Relaxed crystal structures

NiSbP (Cc), relaxed in r2SCAN:
{"group": "Cc", "cell": {"a": 6.867, "b": 6.052, "c": 6.083, "beta": 116.15}, "sites": [["Ni", "4a", 0.25, 0.2208, 0], ["P", "4a", 0.2151, 0.1016, 0.3226], ["Sb", "4a", 0.2996, 0.3924, 0.6581]]}

NiSbAs (Cc), relaxed in r2SCAN:
{"group": "Cc", "cell": {"a": 7.005, "b": 6.217, "c": 6.251, "beta": 115.72}, "sites": [["Ni", "4a", 0.25, 0.2336, 0], ["As", "4a", 0.2174, 0.1005, 0.3279], ["Sb", "4a", 0.2947, 0.3964, 0.6638]]}

NiSbAs (Cc), relaxed in HSEsol:
{"group": "Cc", "cell": {"a": 6.845, "b": 6.158, "c": 6.191, "beta": 116.04}, "sites": [["Ni", "4a", 0.25, 0.2348, 0], ["As", "4a", 0.2205, 0.1004, 0.3301], ["Sb", "4a", 0.2929, 0.3961, 0.6627]]}

LaNiSb (F-43m), relaxed in HSEsol:
{"group": "F-43m", "cell": {"a": 6.52}, "sites": [["La", "4a", 0, 0, 0], ["Ni", "4c", 0.25, 0.25, 0.25], ["Sb", "4b", 0.5, 0.5, 0.5]]}

KNiSb (Cmcm), relaxed in r2SCAN:
{"group": "Cmcm", "cell": {"a": 3.88, "b": 15.903, "c": 5.118}, "sites": [["K", "4c", 0, 0.827, 0.25], ["Ni", "4a", 0, 0, 0], ["Sb", "4c", 0, 0.5703, 0.25]]}

NiSiSb (P21/c), relaxed in r2SCAN:
{"group": "P2_1/c", "cell": {"a": 6.233, "b": 6.098, "c": 6.214, "beta": 119.8}, "sites": [["Ni", "4e", 0.29, 0.9884, 0.2867], ["Sb", "4e", 0.1588, 0.3772, 0.3472], ["Si", "4e", 0.3525, 0.6485, 0.1604]]}

NiSbAs (Pbca), relaxed in r2SCAN:
{"group": "Pbca", "cell": {"a": 6.022, "b": 6.13, "c": 11.943}, "sites": [["Ni", "8c", 0.0058, 0.1706, 0.1202], ["As", "8c", 0.1452, 0.8207, 0.0647], ["Sb", "8c", 0.1185, 0.0532, 0.3203]]}

PrNiSb (F-43m), relaxed in r2SCAN:
{"group": "F-43m", "cell": {"a": 6.532}, "sites": [["Pr", "4a", 0, 0, 0], ["Ni", "4c", 0.25, 0.25, 0.25], ["Sb", "4b", 0.5, 0.5, 0.5]]}
